Relaxed surfaces of PdHf5Mg6Br36 (P321)

Miller indices refer to the conventional cell with roughly a = 11.5 Å, c = 12.7 Å. A slab's termination, or an adsorbate's site, needn't be the most stable one. Unless it was free, the lattice is the bulk crystal's, which may come from another functional.

A (0001) slab (36 Br, 5 Hf, 6 Mg and 1 Pd atoms), relaxed in r2SCAN with the first 18 atoms held:
48
Lattice="11.5926 0 0 -5.7963 10.0395 0 0 0 24.5155" pbc="T T F"
Br 5.834 0.985 10.546
Br 3.732 4.495 10.546
Br 7.823 4.56 10.546
Br 2.039 1.216 10.553
Br 9.52 1.158 10.553
Br 0.04 4.309 10.57
Br 5.83 7.666 10.553
Br -2.085 7.851 10.57
Br 2.045 7.919 10.57
Br -0.046 2.037 14.05
Br 3.983 2.219 13.964
Br 7.679 2.34 13.964
Br -1.73 5.459 13.965
Br 5.727 5.481 13.964
Br 1.934 5.811 13.965
Br -0.203 8.808 13.965
Br 4.055 8.981 14.05
Br -4.009 9.061 14.05
Br 7.838 2.125 7.508
Br 3.718 2.189 7.508
Br 0.034 2.378 7.514
Br -2.067 5.542 7.522
Br 2.03 5.478 7.522
Br 5.833 5.725 7.508
Br -3.754 8.821 7.514
Br 3.72 8.88 7.514
Br 0.037 9.059 7.522
Mg 3.866 0 9.034
Hf 7.731 0.002 9.036
Mg -1.933 3.348 9.034
Hf 1.933 3.343 9.036
Mg 3.863 6.692 9.034
Hf 7.725 6.694 9.036
Pd 0 0 15.488
Mg -1.892 3.279 15.489
Hf 5.796 3.346 15.46
Hf 0 6.693 15.521
Mg 3.902 6.762 15.489
Mg -2.011 10.038 15.489
Br 1.787 0.977 16.924
Br 9.852 1.059 16.924
Br 5.749 8.003 16.924
Br 5.58 1.235 17.02
Br 7.733 4.215 17.02
Br -0.073 4.559 17.017
Br 4.075 4.589 17.02
Br 1.884 7.697 17.017
Br -1.812 7.823 17.017

A (01-12) slab (72 Br, 10 Hf, 12 Mg and 2 Pd atoms), relaxed in r2SCAN:
96
Lattice="11.5926 0 0 0 23.8708 0 0 0 27.9477" pbc="T T F"
Br 3.445 17.372 7.327
Br 10.127 5.439 7.377
Br 11.308 17.352 7.86
Br 2.26 5.539 7.984
Br 9.406 20.688 9.145
Br 4.2 8.772 9.311
Hf 1.991 17.293 9.329
Br 1.801 20.039 9.299
Br 5.672 20.548 9.262
Hf 11.545 5.407 9.407
Br 0.042 8.156 9.363
Br 7.739 8.59 9.392
Br 1.976 14.83 9.626
Br 0.037 2.94 9.682
Mg 10.153 18.377 9.84
Mg 3.429 6.47 10.009
Br 7.867 17.933 10.898
Br 5.76 6.09 10.993
Mg 9.763 8.415 11.144
Pd 5.945 8.608 11.112
Br 9.932 11.131 11.145
Mg 3.654 20.334 11.09
Hf 7.535 20.587 11.059
Br 3.553 23.027 11.092
Br 7.635 23.169 11.108
Br 9.686 5.735 11.213
Br 5.968 11.079 11.203
Br 3.832 17.68 11.156
Br 1.999 11.251 11.259
Br 11.509 23.236 11.261
Br 0.208 17.532 11.473
Br 1.708 5.668 11.579
Br 7.697 8.47 12.856
Br 4.199 8.609 12.903
Br 4.171 13.901 12.916
Br 5.719 20.357 12.875
Br 9.369 20.569 12.945
Br 1.936 1.909 12.99
Br 9.441 2.045 13.014
Hf 0.1 11.247 13.046
Mg 4.008 11.266 13.029
Br 0.028 13.854 12.964
Hf 1.833 23.157 13.049
Mg 9.552 23.255 13.044
Br 5.72 2.23 13.094
Br 7.846 14.215 13.121
Br 11.439 8.635 13.226
Br 1.957 20.547 13.156
Br 5.642 16.699 14.722
Br 7.754 4.787 14.791
Br 2.05 11.119 14.827
Mg 3.756 2.079 14.904
Hf 7.629 2.178 14.899
Hf 5.896 14.087 14.902
Mg 9.805 14.068 14.918
Br 11.516 23.104 14.854
Br 3.645 23.289 14.933
Br 3.573 4.765 15.003
Br 9.967 11.434 15.032
Br 5.824 11.481 14.984
Br 9.995 16.725 15.045
Br 7.733 23.425 14.958
Br 11.515 4.977 15.073
Br 1.901 16.864 15.092
Br 7.504 19.666 16.369
Br 6.004 7.803 16.475
Br 5.712 2.099 16.687
Br 7.796 14.084 16.689
Br 0.171 14.256 16.745
Br 3.89 19.599 16.735
Br 1.839 2.165 16.84
Br 9.628 7.654 16.791
Br 4.136 14.203 16.803
Pd 0.149 16.726 16.836
Mg 3.966 16.919 16.804
Br 9.35 2.307 16.856
Hf 1.739 4.747 16.888
Mg 9.451 5 16.858
Br 11.556 19.244 16.955
Br 2.071 7.401 17.05
Mg 9.225 18.865 17.938
Mg 4.357 6.958 18.107
Br 7.773 10.504 18.321
Br 5.833 22.394 18.265
Hf 5.748 19.927 18.541
Br 7.597 5.295 18.648
Hf 7.787 8.041 18.618
Br 9.996 16.563 18.636
Br 1.943 16.744 18.556
Br 5.839 17.178 18.585
Br 11.468 4.786 18.686
Br 3.61 4.647 18.803
Br 8.056 19.795 19.964
Br 5.511 7.982 20.088
Br 9.241 7.963 20.62
Br 4.33 19.895 20.571

A (10-12) slab (72 Br, 10 Hf, 12 Mg and 2 Pd atoms), relaxed in r2SCAN:
96
Lattice="11.5926 0 0 0 23.8708 0 0 0 28.924" pbc="T T F"
Br 2.18 13.978 7.06
Br 11.452 2.098 7.232
Br 0.413 11.244 8.838
Br 1.53 23.174 9
Br 4.033 11.519 9.162
Br 9.5 23.496 9.242
Br 8.012 11.596 9.41
Hf 2.172 13.335 9.452
Hf 11.37 1.402 9.608
Br 5.606 23.576 9.639
Br 11.466 14.66 10.039
Mg 10.301 12.437 10.151
Mg 3.257 0.449 10.321
Br 2.082 2.675 10.294
Br 3.593 15.183 10.301
Br 9.954 3.263 10.441
Br 5.88 8.878 10.967
Br 2.128 8.582 11.054
Br 9.531 8.703 11.107
Br 11.256 20.514 11.101
Br 7.531 20.917 11.1
Br 4.031 20.805 11.173
Mg 3.828 10.571 11.636
Mg 9.588 22.516 11.737
Hf 7.717 10.466 11.827
Pd 5.765 22.455 11.898
Br 1.974 12.342 12.018
Br 11.47 0.379 12.175
Br 5.876 12.155 12.504
Br 7.55 0.172 12.598
Br 9.611 12.194 12.567
Br 3.999 0.169 12.717
Br 1.862 18.046 12.708
Br 0.119 6.016 12.761
Br 3.822 5.889 12.906
Br 5.646 17.735 12.948
Br 9.79 17.727 12.93
Br 7.912 5.773 12.976
Hf 2.002 7.68 13.5
Mg 3.832 19.617 13.544
Mg 9.729 7.615 13.551
Hf 11.516 19.626 13.557
Br 3.716 9.551 14.134
Br 5.773 21.382 14.127
Br 7.836 9.472 14.218
Br 9.759 21.414 14.226
Br 0.074 9.286 14.262
Br 1.832 21.251 14.291
Br 7.628 15.119 14.633
Br 2.04 3.027 14.706
Br 5.871 3.213 14.662
Br 3.963 14.956 14.698
Br 9.512 2.948 14.79
Br 11.57 14.988 14.797
Hf 7.799 4.819 15.424
Mg 3.933 4.884 15.373
Hf 5.72 16.744 15.367
Mg 9.629 16.752 15.38
Br 2.115 6.726 15.948
Br 9.618 6.61 16.018
Br 3.994 18.643 15.994
Br 11.443 18.635 15.976
Br 5.915 6.483 16.163
Br 9.795 12.33 16.207
Br 7.658 18.324 16.216
Br 1.754 12.327 16.326
Br 0.08 0.344 16.42
Br 3.815 0.305 16.357
Br 5.674 12.12 16.749
Br 7.771 0.157 16.906
Pd 11.562 13.914 17.026
Hf 1.921 2.033 17.097
Mg 3.792 13.854 17.187
Mg 9.624 1.928 17.288
Br 3.735 3.796 17.817
Br 1.735 15.453 17.824
Br 9.827 15.565 17.751
Br 5.46 15.856 17.823
Br 7.924 3.917 17.87
Br 0.084 3.621 17.957
Br 4.158 9.236 18.483
Br 7.879 9.824 18.63
Mg 9.054 12.05 18.603
Br 9.389 21.187 18.623
Mg 4.505 0.062 18.773
Br 5.669 21.71 18.885
Hf 5.574 11.097 19.316
Br 11.403 12.794 19.285
Br 2.215 0.903 19.514
Hf 7.969 23.035 19.472
Br 3.703 12.874 19.682
Br 9.829 0.98 19.762
Br 7.326 13.196 19.924
Br 6.209 1.255 20.086
Br 5.656 10.401 21.692
Br 7.977 22.391 21.864

A (10-10) slab (72 Br, 10 Hf, 12 Mg and 2 Pd atoms), relaxed in r2SCAN:
96
Lattice="11.5926 0 0 0 12.9092 0 0 0 36.0009" pbc="T T F"
Br 7.778 4.788 7.396
Br 0.064 11.271 7.472
Br 10.095 1.646 8.297
Br 9.282 8.088 8.283
Br 5.541 7.663 8.565
Br 2.227 1.259 8.729
Hf 7.824 6.369 9.298
Hf 11.521 12.848 9.376
Mg 4.347 6.482 10.425
Mg 3.441 0.018 10.54
Br 9.643 5.021 10.625
Br 9.677 11.49 10.635
Br 6.032 4.709 10.656
Br 2.112 5.277 10.744
Br 1.704 11.206 10.784
Br 5.725 11.821 10.862
Br 7.652 7.894 11.595
Br 11.579 1.475 11.675
Br 11.532 8.105 11.996
Br 7.691 1.604 12.068
Br 3.675 8.245 12.095
Br 4.142 1.759 12.219
Mg 9.735 0.071 12.844
Mg 9.484 6.522 12.802
Pd 5.907 0.172 13.043
Hf 1.779 6.615 13.038
Br 11.534 4.998 13.836
Br 7.678 11.549 13.852
Br 4.164 11.59 14.046
Br 3.603 5.048 14.109
Br 7.768 4.958 14.143
Br 11.443 11.402 14.184
Br 9.886 1.568 15.146
Br 9.385 8.03 15.067
Br 5.941 1.452 15.165
Br 1.865 8.015 15.219
Br 1.972 1.561 15.354
Br 5.728 8.001 15.378
Mg 3.971 0.036 16.317
Hf 0.057 0.052 16.285
Hf 7.665 6.475 16.262
Mg 3.788 6.471 16.368
Br 5.785 4.92 17.237
Br 1.987 11.399 17.189
Br 9.483 4.974 17.41
Br 9.912 11.391 17.502
Br 1.987 4.94 17.578
Br 5.762 11.379 17.561
Br 11.558 1.53 18.44
Br 7.783 7.969 18.423
Br 4.116 1.519 18.499
Br 3.686 7.935 18.591
Br 7.783 1.51 18.812
Br 11.581 7.989 18.764
Mg 9.584 6.438 19.633
Hf 1.869 6.434 19.739
Hf 5.853 12.857 19.715
Mg 9.767 12.873 19.684
Br 11.524 4.908 20.623
Br 7.768 11.348 20.647
Br 7.661 4.894 20.782
Br 0.145 11.457 20.836
Br 3.589 4.88 20.934
Br 4.09 11.342 20.855
Br 5.647 1.507 21.817
Br 9.399 7.861 21.892
Br 1.971 7.952 21.858
Br 9.96 1.319 21.955
Br 1.881 1.36 22.149
Br 5.737 7.912 22.165
Hf 7.576 6.294 22.963
Pd 0.111 12.737 22.958
Mg 3.688 6.388 23.199
Mg 3.938 12.838 23.157
Br 9.939 11.15 23.782
Br 9.471 4.664 23.906
Br 1.895 11.305 23.932
Br 5.735 4.804 24.004
Br 5.783 11.434 24.326
Br 1.856 5.015 24.405
Br 11.522 1.089 25.139
Br 7.501 1.703 25.217
Br 7.908 7.632 25.257
Br 0.236 8.2 25.345
Br 3.881 1.42 25.366
Br 3.847 7.888 25.375
Mg 9.237 12.891 25.461
Mg 10.143 6.427 25.576
Hf 5.725 0.061 26.625
Hf 2.028 6.54 26.703
Br 8.024 11.65 27.272
Br 11.337 5.246 27.436
Br 3.486 4.822 27.718
Br 4.298 11.263 27.704
Br 5.86 1.639 28.529
Br 1.982 8.122 28.605
